Relaxed point defects in ZrRu4Ga3 (R-3m)

Each is one defect in a periodic cell, named by the atoms that it adds and removes. Nearby atoms may have rearranged, and its site needn't be the most stable one. Unless it was free, the lattice is the bulk crystal's, which may come from another functional.

One Zr vacancy (Ga21Ru28Zr6, net moment 3.4 μB), relaxed in r2SCAN:
55
Lattice="-2.1792 -6.2908 7.0181 -6.5376 -1.2582 -7.0181 4.3584 -5.0326 -7.0181" pbc="T T T"
Ru -2.191 -6.293 -11.396
Ru -4.349 -4.988 -9.787
Ru -0.044 -5.025 -9.776
Ru -2.196 -8.815 -9.715
Ga -2.19 -6.285 -8.736
Ru -0.06 -7.586 -7.97
Ru -4.373 -7.52 -8.021
Ru -2.173 -3.775 -7.991
Ru -4.355 -12.435 -6.98
Zr -2.287 -8.857 -6.986
Zr -4.375 -5 -7.023
Zr -0.003 -5.048 -7.015
Ru -2.196 -6.306 -6.065
Ru 2.239 -6.26 -6.093
Ru -4.417 -2.472 -6.073
Ga -2.235 -11.313 -5.332
Ga -4.365 -7.542 -5.314
Ga 0.006 -7.539 -5.318
Ga -6.542 -3.792 -5.288
Ga -2.189 -3.768 -5.329
Ga 2.233 -3.776 -5.343
Ru -2.184 -8.806 -4.273
Ru -4.347 -5.01 -4.285
Ru 0.001 -5.032 -4.286
Ga -4.362 -10.062 -3.585
Ga 0 -10.086 -3.517
Ga -6.54 -6.284 -3.515
Ga -2.171 -6.282 -3.507
Ga 2.176 -6.291 -3.547
Ga -4.37 -2.508 -3.515
Ga -0.014 -2.506 -3.481
Ru -4.34 -7.555 -2.748
Ru 0.011 -7.559 -2.708
Ru -2.178 -3.776 -2.73
Ga -6.515 -8.806 -1.71
Ga -2.158 -8.816 -1.68
Ga 2.174 -8.82 -1.718
Ga -4.365 -5.055 -1.695
Ga -0.002 -4.974 -1.699
Ga -2.233 -1.275 -1.732
Ru 0.052 -10.126 -0.965
Ru -6.592 -6.337 -0.959
Ru -2.129 -6.31 -0.944
Ru -0.011 -2.324 -0.893
Zr -4.348 -7.551 0.002
Zr 0.091 -7.602 0.021
Zr -2.182 -3.766 -0.006
Ru -2.15 -8.81 0.974
Ru 0.001 -5.052 0.957
Ru -4.391 -5.024 0.959
Ga -2.186 -6.287 1.715
Ru -4.354 -7.56 2.714
Ru -0.005 -7.539 2.732
Ru -2.194 -3.78 2.716
Ru -2.19 -6.279 4.371

One Ru vacancy (Ga21Ru27Zr7), relaxed in r2SCAN:
55
Lattice="-2.1792 -6.2908 7.0181 -6.5376 -1.2582 -7.0181 4.3584 -5.0326 -7.0181" pbc="T T T"
Ru -2.179 -6.291 -11.333
Ru -2.182 -8.794 -9.734
Ru -4.346 -5.036 -9.734
Ru -0.01 -5.042 -9.734
Ga -2.179 -6.291 -8.77
Ru -4.376 -7.563 -8.012
Ru 0.021 -7.557 -8.012
Ru -2.183 -3.752 -8.012
Zr -2.179 -8.681 -6.986
Zr -4.249 -5.096 -6.986
Zr -0.11 -5.095 -6.986
Ru -4.341 -10.05 -6.07
Ru 2.158 -6.284 -6.07
Ru -4.354 -2.538 -6.07
Ga -2.182 -11.323 -5.317
Ga -4.356 -7.556 -5.314
Ga 0.005 -7.544 -5.314
Ga -6.536 -3.772 -5.317
Ga -2.186 -3.773 -5.314
Ga 2.18 -3.777 -5.317
Ru -2.183 -8.806 -4.273
Ru -4.356 -5.03 -4.273
Ru 0.001 -5.036 -4.273
Ga -2.179 -6.291 -3.584
Ga -4.367 -10.065 -3.532
Ga 0.007 -10.069 -3.503
Ga -6.544 -6.295 -3.503
Ga 2.184 -6.299 -3.532
Ga -4.354 -2.508 -3.532
Ga -0.001 -2.508 -3.503
Ru -0.042 -7.56 -2.757
Ru -4.347 -7.507 -2.757
Ru -2.149 -3.805 -2.757
Ga -6.532 -8.784 -1.705
Ga -2.185 -8.809 -1.691
Ga 2.156 -8.814 -1.705
Ga -4.357 -5.026 -1.691
Ga 0.005 -5.037 -1.691
Ga -2.162 -1.275 -1.705
Ru -2.179 -6.291 -0.972
Ru -0.053 -10.101 -0.946
Ru -6.542 -6.227 -0.946
Ru 0.057 -2.545 -0.946
Zr -0.014 -7.565 0
Zr -4.366 -7.529 0
Zr -2.158 -3.778 0
Ru -2.194 -8.833 0.963
Ru -4.373 -5.007 0.963
Ru 0.029 -5.032 0.963
Ga -2.179 -6.291 1.692
Ru -0.009 -7.553 2.733
Ru -4.357 -7.539 2.733
Ru -2.171 -3.781 2.733
Ru -2.179 -6.291 4.282
Zr -2.179 -6.291 7.005

One Ga vacancy (Ga20Ru28Zr7, net moment 2.9 μB), relaxed in r2SCAN:
55
Lattice="-2.1792 -6.2908 7.0181 -6.5376 -1.2582 -7.0181 4.3584 -5.0326 -7.0181" pbc="T T T"
Zr -2.179 -6.291 -14.027
Ru -2.179 -6.291 -11.306
Ru -2.157 -8.811 -9.754
Ru -4.373 -5.05 -9.754
Ru -0.008 -5.011 -9.754
Ga -2.179 -6.291 -8.704
Ru -4.392 -7.553 -7.978
Ru 0.021 -7.576 -7.978
Ru -2.166 -3.743 -7.978
Zr -2.189 -8.801 -7.028
Zr -4.348 -5.027 -7.028
Zr 0 -5.044 -7.028
Ru -4.402 -10.035 -6.07
Ru 2.175 -6.343 -6.07
Ru -4.311 -2.493 -6.07
Ru -2.179 -6.291 -5.959
Ga -2.195 -11.329 -5.322
Ga -4.354 -7.543 -5.301
Ga -0.007 -7.548 -5.301
Ga -6.535 -3.757 -5.322
Ga -2.176 -3.781 -5.301
Ga 2.193 -3.785 -5.322
Ru -2.204 -8.81 -4.289
Ru 0.015 -5.053 -4.289
Ru -4.348 -5.009 -4.289
Ga -4.379 -10.083 -3.514
Ga 0.004 -10.079 -3.485
Ga -6.552 -6.287 -3.485
Ga 2.205 -6.299 -3.514
Ga -4.364 -2.489 -3.514
Ga 0.01 -2.505 -3.485
Ru -2.179 -6.291 -3.325
Ru -4.369 -7.559 -2.726
Ru 0.014 -7.553 -2.726
Ru -2.182 -3.76 -2.726
Ga -6.555 -8.821 -1.694
Ga -2.175 -8.757 -1.724
Ga 2.2 -8.816 -1.694
Ga -4.317 -5.061 -1.724
Ga -0.045 -5.054 -1.724
Ga -2.182 -1.236 -1.694
Ru -0.009 -10.028 -0.952
Ru -6.501 -6.302 -0.952
Ru -0.028 -2.543 -0.952
Zr -4.245 -7.489 -0.015
Zr -0.108 -7.481 -0.015
Zr -2.184 -3.902 -0.015
Ru -2.173 -8.829 0.999
Ru -4.38 -5.027 0.999
Ru 0.016 -5.016 0.999
Ga -2.179 -6.291 1.756
Ru -4.347 -7.543 2.719
Ru -0.01 -7.542 2.719
Ru -2.18 -3.787 2.719
Ru -2.179 -6.291 4.317
